Relaxed structures from a DFT study of SiN adsorbed on Al/Ni-terminated NiAl(110)

They can include metastable forms and reference structures, such as a clean host or a free molecule. Learned potentials proposed many of the starting structures, and made any amorphous part.

A slab (Al32NNi32Si), relaxed in rev-vdW-DF2 with the first 32 atoms held:
66
Lattice="9.9787 0 0 -3.3262 9.408 0 0 0 22.5" pbc="T T F"
Ni 0 0 6
Al 2.495 0 6
Ni 4.989 0 6
Al 7.484 0 6
Al -0.832 2.352 6
Ni 1.663 2.352 6
Al 4.158 2.352 6
Ni 6.652 2.352 6
Ni -1.663 4.704 6
Al 0.832 4.704 6
Ni 3.326 4.704 6
Al 5.821 4.704 6
Al -2.495 7.056 6
Ni 0 7.056 6
Al 2.495 7.056 6
Ni 4.989 7.056 6
Al 0.832 1.176 8.037
Ni 3.326 1.176 8.037
Al 5.821 1.176 8.037
Ni 8.316 1.176 8.037
Ni 0 3.528 8.037
Al 2.495 3.528 8.037
Ni 4.989 3.528 8.037
Al 7.484 3.528 8.037
Al -0.832 5.88 8.037
Ni 1.663 5.88 8.037
Al 4.158 5.88 8.037
Ni 6.653 5.88 8.037
Ni -1.663 8.232 8.037
Al 0.832 8.232 8.037
Ni 3.326 8.232 8.037
Al 5.821 8.232 8.037
Ni 1.647 2.348 10.05
Al 4.16 2.365 10.041
Ni 3.321 4.708 10.044
Ni 0.013 7.038 10.02
Al 2.495 7.052 10.039
Al 7.48 7.05 10.037
Al -0.83 9.397 10.036
Ni 1.646 9.403 10.014
Al 4.147 9.396 10.04
Ni 6.651 9.395 10.045
Al -0.82 2.359 10.071
Ni 6.673 2.352 10.065
Ni -1.654 4.701 10.056
Al 0.835 4.699 10.065
Al 5.816 4.72 10.063
Ni 4.994 7.078 10.062
Ni 3.338 1.19 11.943
Ni -1.626 8.168 11.92
Ni 8.111 1.251 11.954
Ni 4.939 3.564 11.986
Ni 1.673 5.9 11.975
Ni 6.641 5.948 11.997
Ni 3.292 8.214 11.953
Al 0.925 1.117 12.128
Ni 0.011 3.546 12.089
Al 5.735 1.188 12.153
Al 2.481 3.535 12.184
Al 7.399 3.6 12.159
Al -0.827 5.886 12.173
Al 4.153 5.915 12.191
Al 0.828 8.238 12.163
Al 5.842 8.312 12.341
N 9.435 0.553 13.301
Si -0.762 2.194 13.873

A slab (Al32NNi32Si), relaxed in rev-vdW-DF2 with the first 32 atoms held:
66
Lattice="9.9787 0 0 -3.3262 9.408 0 0 0 22.5" pbc="T T F"
Ni 0 0 6
Al 2.495 0 6
Ni 4.989 0 6
Al 7.484 0 6
Al -0.832 2.352 6
Ni 1.663 2.352 6
Al 4.158 2.352 6
Ni 6.652 2.352 6
Ni -1.663 4.704 6
Al 0.832 4.704 6
Ni 3.326 4.704 6
Al 5.821 4.704 6
Al -2.495 7.056 6
Ni 0 7.056 6
Al 2.495 7.056 6
Ni 4.989 7.056 6
Al 0.832 1.176 8.037
Ni 3.326 1.176 8.037
Al 5.821 1.176 8.037
Ni 8.316 1.176 8.037
Ni 0 3.528 8.037
Al 2.495 3.528 8.037
Ni 4.989 3.528 8.037
Al 7.484 3.528 8.037
Al -0.832 5.88 8.037
Ni 1.663 5.88 8.037
Al 4.158 5.88 8.037
Ni 6.653 5.88 8.037
Ni -1.663 8.232 8.037
Al 0.832 8.232 8.037
Ni 3.326 8.232 8.037
Al 5.821 8.232 8.037
Ni 1.674 2.341 10.018
Al -0.825 2.362 10.02
Ni 6.655 2.364 10.033
Ni -1.665 4.729 10.05
Al 0.852 4.689 10.044
Ni 3.341 4.697 10.018
Ni -0.024 7.049 10.05
Al 2.487 7.047 10.02
Ni 1.653 9.402 10.033
Al 7.46 0.017 10.053
Al 4.163 2.349 10.053
Al 5.833 4.725 10.093
Ni 5.007 7.08 10.081
Al 7.474 7.063 10.054
Al -0.847 9.389 10.093
Ni 6.636 9.383 10.081
Ni 8.312 1.277 11.946
Ni 3.23 8.202 11.946
Ni 3.339 1.194 11.983
Ni 0.024 3.48 11.959
Ni 4.976 3.51 11.983
Ni 1.717 5.874 11.959
Al 0.847 1.179 12.121
Al -0.694 5.783 12.114
Al 4.16 5.864 12.121
Ni 6.735 5.896 12.09
Ni -1.65 8.149 12.09
Al 5.82 1.177 12.17
Al 2.505 3.52 12.161
Al 7.48 3.549 12.17
Al 0.811 8.229 12.17
Al 5.596 8.391 12.206
N 6.804 7.537 13.27
Si -2.024 6.724 14.196

A slab (Al32NNi32Si), relaxed in rev-vdW-DF2 with the first 32 atoms held:
66
Lattice="9.9787 0 0 -3.3262 9.408 0 0 0 22.5" pbc="T T F"
Ni 0 0 6
Al 2.495 0 6
Ni 4.989 0 6
Al 7.484 0 6
Al -0.832 2.352 6
Ni 1.663 2.352 6
Al 4.158 2.352 6
Ni 6.652 2.352 6
Ni -1.663 4.704 6
Al 0.832 4.704 6
Ni 3.326 4.704 6
Al 5.821 4.704 6
Al -2.495 7.056 6
Ni 0 7.056 6
Al 2.495 7.056 6
Ni 4.989 7.056 6
Al 0.832 1.176 8.037
Ni 3.326 1.176 8.037
Al 5.821 1.176 8.037
Ni 8.316 1.176 8.037
Ni 0 3.528 8.037
Al 2.495 3.528 8.037
Ni 4.989 3.528 8.037
Al 7.484 3.528 8.037
Al -0.832 5.88 8.037
Ni 1.663 5.88 8.037
Al 4.158 5.88 8.037
Ni 6.653 5.88 8.037
Ni -1.663 8.232 8.037
Al 0.832 8.232 8.037
Ni 3.326 8.232 8.037
Al 5.821 8.232 8.037
Al 2.512 0.015 10.05
Ni 5 0 10.026
Ni 6.655 2.34 10.019
Al 9.146 2.333 10.04
Ni 1.659 2.365 10.029
Al 4.16 2.357 10.047
Al 0.842 4.704 10.047
Ni 3.32 4.707 10.028
Ni 5.005 7.044 10.05
Al 2.498 7.058 10.046
Al 4.162 9.405 10.045
Ni -1.65 4.705 10.058
Al 5.827 4.703 10.081
Ni -0.021 7.049 10.073
Al 7.487 7.039 10.084
Ni -3.299 9.38 10.058
Ni 3.349 1.214 11.98
Ni 8.313 1.166 11.982
Ni -0.009 3.497 11.952
Ni 4.974 3.495 11.985
Ni 1.679 5.895 11.975
Ni 3.33 8.233 11.978
Ni -1.634 8.397 12.04
Al 7.471 3.474 12.134
Ni 6.566 5.844 12.119
Al 0.869 8.252 12.144
Al 5.776 8.254 12.114
Al 0.828 1.22 12.171
Al 5.825 1.171 12.17
Al 2.488 3.538 12.172
Al -0.755 5.79 12.159
Al 4.135 5.864 12.166
N -2.085 6.674 13.226
Si -1.264 7.747 14.253
